Relaxed structures from a DFT study of MoI3 adsorbed on Mo/Si-terminated tetragonal MoSi2(110)

They can include metastable forms and reference structures, such as a clean host or a free molecule. Learned potentials proposed many of the starting structures, and made any amorphous part.

A slab (I3Mo29Si56), relaxed in rev-vdW-DF2 with the first 42 atoms held:
88
Lattice="12.0174 0 0 -6.0044 10.4182 0 0 0 22.5" pbc="T T F"
Si 10.746 0.245 6
Mo 8.155 0.744 6
Si 5.564 1.243 6
Si 3.021 1.733 6
Mo 0.43 2.232 6
Si 9.857 2.732 6
Si 7.314 3.222 6
Mo 4.723 3.721 6
Si 2.132 4.22 6
Si -0.411 4.71 6
Mo -3.002 5.209 6
Si 6.424 5.708 6
Si 3.881 6.198 6
Mo 1.29 6.697 6
Si -1.301 7.197 6
Si -3.844 7.686 6
Mo 5.583 8.186 6
Si 2.992 8.685 6
Si 0.449 9.175 6
Mo -2.142 9.674 6
Si -4.733 10.173 6
Mo 0 0 8.274
Si 9.426 0.499 8.274
Si 6.884 0.989 8.274
Mo 4.293 1.488 8.274
Si 1.702 1.988 8.274
Si -0.841 2.477 8.274
Mo 8.585 2.977 8.274
Si 5.994 3.476 8.274
Si 3.451 3.966 8.274
Mo 0.86 4.465 8.274
Si -1.731 4.964 8.274
Si 7.744 5.454 8.274
Mo 5.153 5.953 8.274
Si 2.562 6.452 8.274
Si 0.019 6.942 8.274
Mo -2.572 7.441 8.274
Si 6.854 7.941 8.274
Si 4.312 8.431 8.274
Mo 1.721 8.93 8.274
Si -0.871 9.429 8.274
Si -3.413 9.919 8.274
Si -3.772 7.675 10.442
Mo 8.158 0.74 10.522
Mo 0.432 2.219 10.531
Mo 4.729 3.739 10.533
Mo -3 5.223 10.54
Mo 1.286 6.697 10.535
Mo 5.537 8.192 10.472
Mo -2.145 9.661 10.543
Si 10.738 0.246 10.583
Si 5.566 1.249 10.569
Si 3.027 1.742 10.574
Si 9.862 2.728 10.573
Si 7.318 3.214 10.577
Si 2.132 4.218 10.577
Si -0.412 4.703 10.576
Si 6.431 5.686 10.579
Si 3.871 6.198 10.588
Si -1.284 7.193 10.605
Si 2.98 8.686 10.576
Si 0.449 9.178 10.581
Si -4.718 10.194 10.579
Si 6.933 7.926 12.348
Mo 4.303 1.513 12.719
Mo 8.597 2.966 12.724
Mo 0.853 4.45 12.724
Mo 1.719 8.925 12.733
Si 9.401 0.497 12.844
Si 6.908 0.981 12.83
Si -0.81 2.445 12.827
Si 5.986 3.46 12.844
Si 3.493 3.974 12.832
Si -1.748 4.956 12.848
Mo 5.192 5.998 12.808
Mo -2.639 7.459 12.819
Mo 6.03 10.36 12.804
Si 1.694 2.019 12.85
Si 7.773 5.38 12.909
Si 2.53 6.448 12.852
Si 0.037 6.937 12.853
Si 4.33 8.423 12.876
Si -0.893 9.451 12.853
Si -3.362 9.992 12.914
Mo 6.881 7.938 14.552
I 5.269 6.035 15.702
I -2.673 7.449 15.719
I -5.934 10.301 15.7

A slab (I3Mo29Si56, net moment 1.7 μB), relaxed in rev-vdW-DF2 with the first 42 atoms held:
88
Lattice="12.0174 0 0 -6.0044 10.4182 0 0 0 22.5" pbc="T T F"
Si 10.746 0.245 6
Mo 8.155 0.744 6
Si 5.564 1.243 6
Si 3.021 1.733 6
Mo 0.43 2.232 6
Si 9.857 2.732 6
Si 7.314 3.222 6
Mo 4.723 3.721 6
Si 2.132 4.22 6
Si -0.411 4.71 6
Mo -3.002 5.209 6
Si 6.424 5.708 6
Si 3.881 6.198 6
Mo 1.29 6.697 6
Si -1.301 7.197 6
Si -3.844 7.686 6
Mo 5.583 8.186 6
Si 2.992 8.685 6
Si 0.449 9.175 6
Mo -2.142 9.674 6
Si -4.733 10.173 6
Mo 0 0 8.274
Si 9.426 0.499 8.274
Si 6.884 0.989 8.274
Mo 4.293 1.488 8.274
Si 1.702 1.988 8.274
Si -0.841 2.477 8.274
Mo 8.585 2.977 8.274
Si 5.994 3.476 8.274
Si 3.451 3.966 8.274
Mo 0.86 4.465 8.274
Si -1.731 4.964 8.274
Si 7.744 5.454 8.274
Mo 5.153 5.953 8.274
Si 2.562 6.452 8.274
Si 0.019 6.942 8.274
Mo -2.572 7.441 8.274
Si 6.854 7.941 8.274
Si 4.312 8.431 8.274
Mo 1.721 8.93 8.274
Si -0.871 9.429 8.274
Si -3.413 9.919 8.274
Mo 8.156 0.733 10.516
Mo 0.428 2.231 10.512
Mo 4.722 3.723 10.506
Mo -3 5.207 10.509
Mo 1.296 6.708 10.517
Mo 5.583 8.186 10.514
Si 10.742 0.247 10.566
Si 5.562 1.249 10.583
Si 3.021 1.735 10.593
Si 9.86 2.727 10.557
Si 7.308 3.221 10.554
Si 2.133 4.22 10.554
Si -0.415 4.709 10.561
Si 6.429 5.711 10.554
Si 3.877 6.2 10.563
Si -1.306 7.191 10.582
Si -3.844 7.685 10.597
Si 3.009 8.682 10.568
Si 0.457 9.174 10.56
Mo -2.152 9.676 10.575
Si -4.731 10.172 10.584
Mo 12.007 0.005 12.721
Mo 8.585 2.979 12.695
Mo 0.862 4.469 12.703
Mo 5.153 5.943 12.7
Si 9.405 0.514 12.834
Si 6.931 1.015 12.803
Mo 4.299 1.533 12.81
Si 1.654 2.013 12.815
Si -0.826 2.474 12.826
Si 5.975 3.508 12.804
Si 3.469 3.996 12.78
Si -1.754 4.937 12.806
Si 7.758 5.416 12.782
Si 2.538 6.448 12.831
Si 0.049 6.904 12.8
Mo -2.583 7.398 12.813
Si 6.79 7.936 12.828
Si 4.33 8.426 12.836
Mo 1.704 8.933 12.756
Si -0.829 9.424 12.789
Si -3.487 9.931 12.976
Mo -1.954 9.639 14.907
I 0.836 9.086 15.537
I 4.087 1.812 15.657
I -2.88 7.22 15.662

A slab (I3Mo29Si56, net moment 1.7 μB), relaxed in rev-vdW-DF2 with the first 42 atoms held:
88
Lattice="12.0174 0 0 -6.0044 10.4182 0 0 0 22.5" pbc="T T F"
Si 10.746 0.245 6
Mo 8.155 0.744 6
Si 5.564 1.243 6
Si 3.021 1.733 6
Mo 0.43 2.232 6
Si 9.857 2.732 6
Si 7.314 3.222 6
Mo 4.723 3.721 6
Si 2.132 4.22 6
Si -0.411 4.71 6
Mo -3.002 5.209 6
Si 6.424 5.708 6
Si 3.881 6.198 6
Mo 1.29 6.697 6
Si -1.301 7.197 6
Si -3.844 7.686 6
Mo 5.583 8.186 6
Si 2.992 8.685 6
Si 0.449 9.175 6
Mo -2.142 9.674 6
Si -4.733 10.173 6
Mo 0 0 8.274
Si 9.426 0.499 8.274
Si 6.884 0.989 8.274
Mo 4.293 1.488 8.274
Si 1.702 1.988 8.274
Si -0.841 2.477 8.274
Mo 8.585 2.977 8.274
Si 5.994 3.476 8.274
Si 3.451 3.966 8.274
Mo 0.86 4.465 8.274
Si -1.731 4.964 8.274
Si 7.744 5.454 8.274
Mo 5.153 5.953 8.274
Si 2.562 6.452 8.274
Si 0.019 6.942 8.274
Mo -2.572 7.441 8.274
Si 6.854 7.941 8.274
Si 4.312 8.431 8.274
Mo 1.721 8.93 8.274
Si -0.871 9.429 8.274
Si -3.413 9.919 8.274
Mo 8.153 0.741 10.506
Mo 0.427 2.225 10.516
Mo 4.724 3.732 10.514
Mo -2.995 5.216 10.515
Mo 1.293 6.702 10.508
Mo 5.588 8.194 10.545
Si 10.747 0.245 10.572
Si 5.568 1.25 10.562
Si 3.023 1.738 10.563
Si 9.859 2.731 10.556
Si 7.313 3.218 10.559
Si 2.136 4.221 10.561
Si -0.41 4.708 10.556
Si 6.425 5.697 10.568
Si 3.871 6.197 10.566
Si -1.295 7.194 10.576
Si -3.831 7.688 10.577
Si 2.991 8.688 10.558
Si 0.447 9.176 10.562
Mo -2.15 9.66 10.562
Si -4.722 10.174 10.626
Mo 4.31 1.521 12.708
Mo 8.596 2.978 12.706
Mo 0.855 4.46 12.706
Mo 5.153 5.937 12.749
Mo 1.723 8.934 12.708
Mo -0.013 0.02 12.81
Si 9.405 0.516 12.807
Si 6.917 0.996 12.823
Si 1.697 2.043 12.805
Si -0.835 2.49 12.789
Si 5.973 3.479 12.818
Si 3.474 3.954 12.828
Si -1.729 4.963 12.806
Si 7.772 5.394 12.808
Si 2.535 6.449 12.818
Si 0.056 6.928 12.812
Mo -2.564 7.4 12.806
Si 6.848 7.829 12.759
Si 4.27 8.437 12.803
Si -0.837 9.463 12.815
Si -3.33 10.047 12.986
Mo -4.361 8.762 14.807
I 5.799 6.6 15.499
I -0.083 0.265 15.656
I -2.17 7.396 15.656

A slab (I3Mo29Si56), relaxed in rev-vdW-DF2 with the first 42 atoms held:
88
Lattice="12.0174 0 0 -6.0044 10.4182 0 0 0 22.5" pbc="T T F"
Si 10.746 0.245 6
Mo 8.155 0.744 6
Si 5.564 1.243 6
Si 3.021 1.733 6
Mo 0.43 2.232 6
Si 9.857 2.732 6
Si 7.314 3.222 6
Mo 4.723 3.721 6
Si 2.132 4.22 6
Si -0.411 4.71 6
Mo -3.002 5.209 6
Si 6.424 5.708 6
Si 3.881 6.198 6
Mo 1.29 6.697 6
Si -1.301 7.197 6
Si -3.844 7.686 6
Mo 5.583 8.186 6
Si 2.992 8.685 6
Si 0.449 9.175 6
Mo -2.142 9.674 6
Si -4.733 10.173 6
Mo 0 0 8.274
Si 9.426 0.499 8.274
Si 6.884 0.989 8.274
Mo 4.293 1.488 8.274
Si 1.702 1.988 8.274
Si -0.841 2.477 8.274
Mo 8.585 2.977 8.274
Si 5.994 3.476 8.274
Si 3.451 3.966 8.274
Mo 0.86 4.465 8.274
Si -1.731 4.964 8.274
Si 7.744 5.454 8.274
Mo 5.153 5.953 8.274
Si 2.562 6.452 8.274
Si 0.019 6.942 8.274
Mo -2.572 7.441 8.274
Si 6.854 7.941 8.274
Si 4.312 8.431 8.274
Mo 1.721 8.93 8.274
Si -0.871 9.429 8.274
Si -3.413 9.919 8.274
Mo 8.157 0.746 10.523
Mo 0.437 2.238 10.513
Mo 4.717 3.728 10.518
Si -0.396 4.702 10.547
Mo -3.002 5.213 10.541
Si 6.406 5.706 10.547
Mo 1.29 6.686 10.535
Mo 5.578 8.17 10.528
Mo -2.145 9.662 10.516
Si 10.741 0.237 10.572
Si 5.569 1.238 10.566
Si 3.02 1.731 10.561
Si 9.857 2.723 10.557
Si 7.311 3.214 10.56
Si 2.146 4.213 10.578
Si 3.865 6.201 10.582
Si -1.3 7.203 10.587
Si -3.843 7.694 10.584
Si 2.995 8.683 10.576
Si 0.449 9.176 10.563
Si -4.73 10.175 10.558
Mo 0.011 0.006 12.703
Mo 4.291 1.48 12.699
Mo 1.718 8.944 12.715
Si 1.683 1.98 12.836
Si -0.832 2.426 12.774
Mo 8.597 3.03 12.822
Si 5.96 3.429 12.788
Mo 0.816 4.447 12.753
Si -1.672 4.991 12.75
Si 7.696 5.497 12.752
Mo 5.186 5.921 12.755
Si 0.083 6.972 12.829
Mo -2.575 7.43 12.843
Si 6.811 7.987 12.819
Si -0.888 9.468 12.798
Si -3.386 9.95 12.806
Si 9.398 0.515 12.862
Si 6.928 0.994 12.861
Si 3.468 3.937 12.851
Si 2.531 6.453 12.874
Si 4.341 8.422 12.857
Mo 8.924 4.737 14.762
I -0.402 4.338 15.506
I 6.292 5.409 15.513
I -2.511 7.588 15.636
